Relaxed structures from a DFT study of an O vacancy near the interface of amorphous HfO2 on amorphous InGa3Zn2O8

They can include metastable forms and reference structures, such as a clean host or a free molecule. Learned potentials proposed many of the starting structures, and made any amorphous part.

A periodic cell (Ga60Hf80In20O319Zn40, charge +1, net moment 1 μB), relaxed in HSE06:
519
Lattice="11 11 0 -11 11 0 0 0 25.96" pbc="T T T"
O 6.263 8.411 0.024
Ga 0.853 4.839 0.185
Ga 0.871 15.878 0.158
O 0.631 1.34 0.401
O 0.638 12.355 0.381
Ga -9.192 9.383 0.572
Ga 1.794 9.357 0.558
O 4.502 5.755 0.738
O -6.688 10.991 0.666
O 4.269 10.991 0.662
O 4.507 16.759 0.716
O 0.505 8.069 0.842
O 0.47 19.132 0.847
O -0.733 5.837 0.943
O -7.561 8.468 0.902
O 3.432 8.465 0.913
O -0.714 16.874 0.921
Zn -6.233 12.892 1.008
Zn 4.76 12.895 0.981
In -1.255 2.428 1.104
In -1.244 13.451 1.107
O -3.289 9.968 1.293
O 7.724 9.958 1.31
O 1.822 5.506 1.666
O -3.82 5.852 1.695
Zn 7.293 11.846 1.708
Zn -3.703 11.854 1.702
O 1.825 16.526 1.651
O -3.822 16.864 1.72
Zn -3.925 7.964 1.771
Zn 7.069 7.978 1.796
In -1.223 9.809 1.832
In 9.79 9.795 1.841
O 1.031 10.373 1.942
O -9.953 10.384 1.965
Ga -6.496 9.779 2.097
Ga 4.488 9.776 2.092
Ga 1.403 12.292 2.133
O -4.775 13.626 2.148
O 6.214 13.617 2.134
Zn -5.296 15.582 2.088
Zn 5.7 15.579 2.068
Ga -9.598 12.297 2.153
O -7.847 13.026 2.196
O 3.149 13.032 2.179
Ga 0.509 6.769 2.267
O -1.988 7.783 2.343
Ga 0.504 17.783 2.253
O 0.589 3.028 2.405
O 0.588 14.024 2.398
In 3.464 17.768 2.442
O -1.991 18.775 2.369
O -2.102 3.721 2.543
Ga -2.109 5.608 2.527
In 3.46 6.766 2.455
O -1.654 11.863 2.473
O 9.348 11.85 2.474
Ga -2.11 16.631 2.55
O -2.091 14.743 2.552
Zn 2.614 3.845 2.705
Zn 2.608 14.849 2.688
O -5.784 8.077 2.854
O 5.209 8.08 2.865
O 5.773 11.048 2.977
O -5.223 11.054 2.985
O 1.716 7.849 3.148
O 1.722 18.856 3.128
O 4.223 4.909 3.372
O 4.221 15.91 3.355
O -0.413 5.79 3.546
O -7.652 10.166 3.482
O 3.334 10.174 3.472
O -0.403 16.795 3.536
Zn -3.445 13.89 3.618
Zn 7.543 13.879 3.611
Ga -9.483 9.656 3.736
Ga 1.504 9.659 3.724
Zn -6.953 12.009 3.719
Zn 4.047 12.017 3.697
Ga 0.157 4.069 3.897
Ga 0.152 15.069 3.886
O -0.713 9.636 3.976
O -0.712 20.636 3.986
O -9.828 11.754 4.095
O 1.167 11.753 4.076
O -2.82 6.043 4.29
O -2.802 17.042 4.325
In -1.963 7.951 4.488
Ga -4.256 10.645 4.469
Ga 6.739 10.647 4.466
In -0.916 11.79 4.497
In 10.085 11.784 4.507
In -1.964 18.96 4.51
O 1.891 4.281 4.573
O 1.889 15.27 4.559
Ga -5.564 7.87 4.704
Ga 5.437 7.869 4.715
O -3.915 8.879 4.682
O 7.082 8.882 4.683
O 3.48 6.899 4.873
O 8.026 11.947 4.947
O -2.975 11.952 4.946
O 3.465 17.887 4.875
O -0.759 2.955 5.036
O -0.757 13.962 5.038
O -4.389 14.565 5.104
O 6.607 14.557 5.098
Ga 3.457 16.043 5.149
Ga 3.459 5.055 5.161
O -7.316 12.961 5.292
O 3.687 12.964 5.273
Ga -3.785 5.187 5.552
O 1.605 9.303 5.578
Ga -3.782 16.19 5.576
O 1.604 20.285 5.583
O -5.106 6.431 5.71
O 5.902 6.439 5.731
O -5.136 11.233 5.973
O 5.867 11.235 5.974
In -9.1 12.257 6.03
In 1.905 12.259 6.009
Ga 2.756 8.028 6.105
Ga 2.749 19.007 6.12
Zn -5.932 13.909 6.175
Zn 5.075 13.89 6.176
O -6.44 8.682 6.324
O 4.565 8.688 6.339
O -1.283 7.893 6.447
O -0.201 11.32 6.547
O -1.283 18.898 6.465
O -0.196 0.324 6.564
Zn 0.003 9.315 6.667
Zn 0.006 20.318 6.681
Ga -0.571 3.384 6.804
O 4.078 4.54 6.837
Ga -3.555 12.1 6.757
Ga 7.453 12.091 6.766
Ga -0.561 14.397 6.805
O 4.071 15.518 6.826
Ga -6.275 10.366 7.093
Ga 4.736 10.376 7.103
O 1.039 2.642 7.327
O -0.47 5.136 7.267
O -3.058 5.172 7.271
O 1.039 13.626 7.324
O -0.472 16.138 7.301
O -3.066 16.178 7.302
Zn -5.355 7.229 7.404
Zn 5.64 7.228 7.429
O -7.983 10.998 7.387
O 3.027 11.014 7.374
O -1.914 2.311 7.59
Ga -1.877 6.594 7.606
O -4.678 13.316 7.576
O -1.916 13.329 7.585
O 6.323 13.303 7.586
Ga -1.89 17.608 7.627
O 2.048 7.407 7.679
O 2.033 18.42 7.705
O -2.7 10.766 7.794
O 8.305 10.756 7.798
Zn 0.928 5.876 8.233
O -3.602 7.628 8.222
O 7.391 7.638 8.239
Ga -1.083 11.648 8.177
Ga 9.92 11.625 8.214
Zn 0.912 16.895 8.28
O 0.415 9.797 8.646
O -5.228 10.359 8.586
O 5.774 10.384 8.602
In -3.315 3.597 8.688
In -3.322 14.598 8.71
O 0.388 20.816 8.664
Ga 4.202 4.66 8.774
Ga -3.552 9.397 8.833
Ga 4.217 15.664 8.752
O -6.465 6.652 8.878
O 4.546 6.654 8.925
Ga 7.432 9.407 8.85
Ga -8.813 10.34 8.901
Ga 2.199 10.347 8.881
Zn 1.747 2.652 9.037
Zn 1.785 13.659 9.022
O -7.245 13.864 9.128
O -0.801 6.878 9.202
Zn -5.506 12.492 9.151
Zn 5.497 12.503 9.198
O 3.777 13.875 9.162
O -0.821 17.89 9.22
Ga 2.837 7.389 9.412
Ga 2.84 18.385 9.438
O 6.009 15.636 9.541
O 2.359 5.453 9.562
O -7.558 9.17 9.57
O 3.445 9.173 9.555
O -5.005 15.614 9.578
O 2.363 16.464 9.599
Ga -0.27 8.673 9.983
O -9.049 11.775 9.982
O 1.969 11.778 9.969
O -1.067 11.989 10.011
Ga -0.301 19.695 10.01
O -2.046 9.306 10.105
O 8.923 9.34 10.122
O 9.927 11.991 10.051
O -3.823 13.034 10.104
O 7.176 13.066 10.127
In -4.665 6.628 10.159
In 6.338 6.615 10.199
O -2.131 4.157 10.441
O -4.571 8.812 10.466
O 6.403 8.809 10.489
O -2.203 15.159 10.513
O 1.34 7.806 10.578
Ga -6.136 9.865 10.645
O 1.321 18.841 10.591
Ga -1.428 5.849 10.676
Ga 4.841 9.851 10.677
O -6.158 11.682 10.735
Ga -1.466 16.86 10.689
O 1.135 3.153 10.792
O 4.835 11.668 10.785
O 1.117 14.15 10.759
Ga -2.664 11.904 10.958
Ga 8.323 11.942 11.009
Zn 0.504 11.445 11.129
In -7.639 13.02 11.146
O -2.844 6.84 11.169
Zn -10.495 11.451 11.175
In 3.341 12.99 11.192
O -2.845 17.881 11.182
Ga 1.858 4.843 11.372
Ga 1.843 15.816 11.394
Zn 7.319 14.493 11.609
O 3.534 4.047 11.651
O -0.007 5.316 11.701
Ga -3.039 8.767 11.651
Ga 7.936 8.825 11.673
Zn -3.799 14.388 11.66
O 3.517 15.003 11.72
O -0.037 16.314 11.677
O -5.891 6.643 11.844
O 0.116 9.593 11.817
O 0.057 20.605 11.841
O 5.298 6.5 11.989
In -0.699 14.122 12.018
In -0.638 3.109 12.092
O -3.284 10.657 12.155
O 7.674 10.714 12.209
O 4.456 9.258 12.361
O -6.488 9.358 12.36
Ga 1.153 8.036 12.468
O -2.581 13.04 12.476
O 8.458 13.093 12.505
Ga 4.745 16.034 12.511
Ga 1.114 19.034 12.478
Ga 4.78 4.915 12.596
O 2.115 6.336 12.804
O 0.045 12.274 12.835
O 2.081 17.313 12.797
O 0.146 1.283 12.919
O -8.034 12.02 12.898
O 2.875 11.966 12.935
O 6.227 15.083 12.996
Zn -5.316 8.034 13.142
O -5.018 14.599 13.129
Zn 5.713 8.015 13.199
O 1.338 3.736 13.419
O -0.398 7.422 13.393
O -3.412 8.261 13.359
O 7.605 8.293 13.371
O 1.242 14.723 13.354
O -0.422 18.407 13.398
Zn -0.535 10.379 13.454
Zn 10.344 10.411 13.457
Zn -7.565 10.22 13.583
Zn 3.479 10.209 13.618
O -1.263 4.205 13.813
O -1.369 15.189 13.757
Hf 0.189 16.506 13.839
Hf 0.266 5.536 13.87
Hf -3.493 11.722 13.995
O 2.104 19.614 14.021
Hf 1.783 1.985 14.128
O 2.1 8.623 14.05
Hf 7.428 11.825 14.095
Hf 1.625 12.966 14.1
O 4.281 16.262 14.348
O 4.251 5.227 14.382
Zn -2.047 7.518 14.514
Zn -2.074 18.527 14.53
Hf 3.175 6.946 14.693
O -2.058 10.638 14.678
Hf 3.136 17.926 14.677
O 8.874 10.692 14.752
O 5.766 13.041 14.758
O -6.096 7.956 14.929
O 4.911 7.947 14.966
O 0.469 10.708 15.092
Hf 5.681 15.026 15.068
O 0.343 21.562 15.102
O -4.913 10.74 15.166
Hf -5.656 14.793 15.214
O 6.098 10.624 15.263
O -2.552 13.082 15.287
O 8.567 13.152 15.33
O 1.599 16.709 15.319
O 1.658 5.719 15.364
O -7.956 10.753 15.409
O 3.263 10.619 15.505
O 3.084 13.507 15.501
O -7.608 13.61 15.479
O -3.723 5.079 15.604
O -0.927 5.967 15.609
O -3.944 15.867 15.575
O -1.036 16.912 15.568
Hf -2.092 15.105 15.711
O 0.717 1.943 15.848
Hf -1.904 4.131 15.791
O 0.499 13.087 15.783
O -2.999 7.958 16.138
Hf -1.058 11.848 16.09
Hf 9.992 11.819 16.105
Hf 4.604 11.98 16.12
Hf 1.579 9.44 16.161
O -3.085 18.868 16.155
Hf 1.52 20.417 16.175
Hf -6.423 11.694 16.324
Hf -4.838 8.825 16.352
Hf 6.138 8.865 16.427
O 2.711 7.681 16.6
O 2.696 18.686 16.571
O -0.066 19.05 16.734
O -0.017 8.116 16.758
O -0.041 4.036 16.974
O -0.098 15.074 16.989
Hf 0.563 17.118 17.019
Hf 0.656 6.204 17.071
O 5.39 14.973 17.056
Hf 1.89 2.974 17.214
Hf 1.821 13.969 17.157
O -5.728 14.988 17.184
O -6.255 9.843 17.468
O -0.997 10.403 17.508
O 10.047 10.367 17.527
O 5.452 7.194 17.565
O -5.487 7.274 17.564
O 5.939 12.209 17.621
O -2.559 4.274 17.712
O -4.991 12.217 17.684
O -2.605 15.307 17.673
Hf -1.917 19.471 17.748
Hf -4.156 5.61 17.82
Hf -1.906 8.517 17.788
O -1.478 12.857 17.849
Hf -4.235 16.599 17.825
O -1.421 1.813 17.887
O 4.902 9.725 17.9
O 7.443 9.676 17.908
O -8.889 10.105 17.904
O 2.133 10.098 17.896
O -7.501 12.782 17.903
O 3.478 12.866 17.894
O 2.149 4.824 18.018
O -3.639 9.653 17.968
O 2.109 15.84 17.963
Hf -7.354 8.112 18.403
Hf 3.668 8.076 18.446
O 1.025 12.746 18.57
O 1.094 1.863 18.661
O -2.773 6.835 18.679
O -2.82 17.834 18.692
Hf 5.268 13.833 18.811
Hf -0.917 3.625 18.884
O -0.255 5.729 18.88
Hf -5.722 13.816 18.881
Hf -0.976 14.668 18.855
O -0.278 16.778 18.887
O 1.652 7.507 18.999
O 1.667 18.578 19.034
Hf 6.383 10.933 19.219
Hf -0.849 11.478 19.228
Hf -4.458 11.035 19.321
Hf 10.045 11.404 19.275
Hf 2.673 11.482 19.331
Hf -8.314 11.478 19.368
O 6.081 15.757 19.429
O -4.911 15.738 19.486
O -0.874 8.405 19.564
O 3.822 17.428 19.591
O -0.924 19.422 19.558
O 3.827 6.434 19.676
O 6.903 13.094 19.804
Hf 1.775 5.627 19.93
O -4.035 13.107 19.853
Hf 1.765 16.655 19.882
O -7.531 9.461 20.007
O 4.619 11.934 19.992
O -6.327 11.952 20.009
O 3.261 9.415 20.095
O -2.546 10.822 20.134
O 8.331 10.802 20.117
O -2.138 4.495 20.245
O -10.225 10.768 20.174
O 0.794 10.765 20.179
O -2.165 15.528 20.235
O 0.724 14.922 20.279
O 0.713 3.921 20.355
Hf -1.539 6.469 20.44
O -1.119 13.111 20.439
O 4.183 14.445 20.428
Hf -1.587 17.494 20.439
O -1.124 2.068 20.462
Hf 0.949 8.758 20.532
O -6.84 14.438 20.465
Hf 0.862 19.757 20.53
O 6.116 9.748 20.935
O -4.781 9.798 20.959
O 2.352 12.623 21.124
Hf 4.722 16.338 21.15
Hf 4.718 5.329 21.209
O -8.622 12.571 21.164
O 0.402 6.768 21.27
O -2.916 7.677 21.324
Hf -3.387 14.312 21.33
Hf 7.589 14.273 21.283
O 0.372 17.787 21.272
O -2.963 18.691 21.338
Hf 0.573 2.292 21.523
Hf 0.561 13.343 21.524
O 2.652 16.625 21.703
O 2.65 5.587 21.755
Hf -6.576 9.071 21.847
Hf -2.824 9.617 21.823
Hf 8.056 9.634 21.815
Hf 4.35 9.05 21.879
O -0.772 20.479 21.927
O -4.386 4.915 21.969
O -5.699 7.197 21.967
O 5.27 7.188 22.026
O -0.675 9.455 21.958
Hf -6.788 13.02 22.047
Hf 4.196 13.019 22.002
O -4.391 15.924 22.02
O 2.277 8.421 22.145
O 2.302 19.458 22.056
O -1.884 5.686 22.467
O -6.74 10.975 22.534
O 4.209 10.97 22.527
O -4.774 13.176 22.529
O 6.207 13.157 22.508
O -1.907 16.695 22.459
O -2.32 2.805 22.925
Hf -3.765 6.677 22.935
O -6.771 14.982 22.928
O 4.214 14.986 22.882
O -2.295 13.826 22.951
Hf -3.785 17.689 22.962
Hf 1.653 17.802 23.048
O 0.473 3.451 23.135
Hf 1.624 6.752 23.087
O 0.467 14.502 23.126
O 0.422 0.929 23.237
O 0.432 11.958 23.229
O -3.799 8.718 23.465
O 7.157 8.724 23.491
O -2.283 10.736 23.502
O 8.638 10.768 23.482
Hf -0.373 21.167 23.731
Hf -0.283 10.154 23.768
Hf -1.341 4.352 23.857
Hf -1.345 15.398 23.875
O 0.351 8.194 23.991
O -6.726 8.925 23.999
O 4.25 8.934 24.024
O -7.826 12.709 24.028
O 3.157 12.722 24.024
O 0.362 19.243 23.953
O -5.215 5.978 24.449
O 3.095 6.362 24.417
Hf -3.902 13.231 24.433
Hf 7.092 13.211 24.404
O 3.105 17.376 24.381
O 0.297 5.777 24.507
O 5.787 5.986 24.486
O 0.317 16.82 24.48
Hf -7.059 10.857 24.568
Hf 3.913 10.873 24.562
Hf 1.271 2.163 24.678
O -2.535 6.626 24.721
O -4.896 11.32 24.699
O 6.059 11.322 24.698
Hf 1.26 13.201 24.663
O -2.518 17.627 24.723
Hf 4.131 4.496 24.81
Hf 4.139 15.497 24.764
O -2.982 3.95 25.023
O -9.048 10.326 24.985
O 1.896 10.295 24.956
O -2.984 14.976 25.037
Hf -3.485 9.946 25.131
Hf 7.484 9.96 25.151
Hf -0.81 7.351 25.399
Hf -6.371 7.466 25.355
Hf 4.619 7.471 25.366
O -5.588 14.017 25.423
O 5.41 14.021 25.395
Hf -0.792 18.379 25.372
O -0.337 3.484 25.531
O 2.319 3.817 25.474
O -1.376 9.416 25.513
O -0.328 14.521 25.532
O 2.326 14.847 25.451
O -1.413 20.42 25.474
Zn -3.787 5.508 25.788
Zn -3.78 16.529 25.815
O -2.773 12.344 25.901
O 8.201 12.308 25.89
O -4.715 8.394 25.955
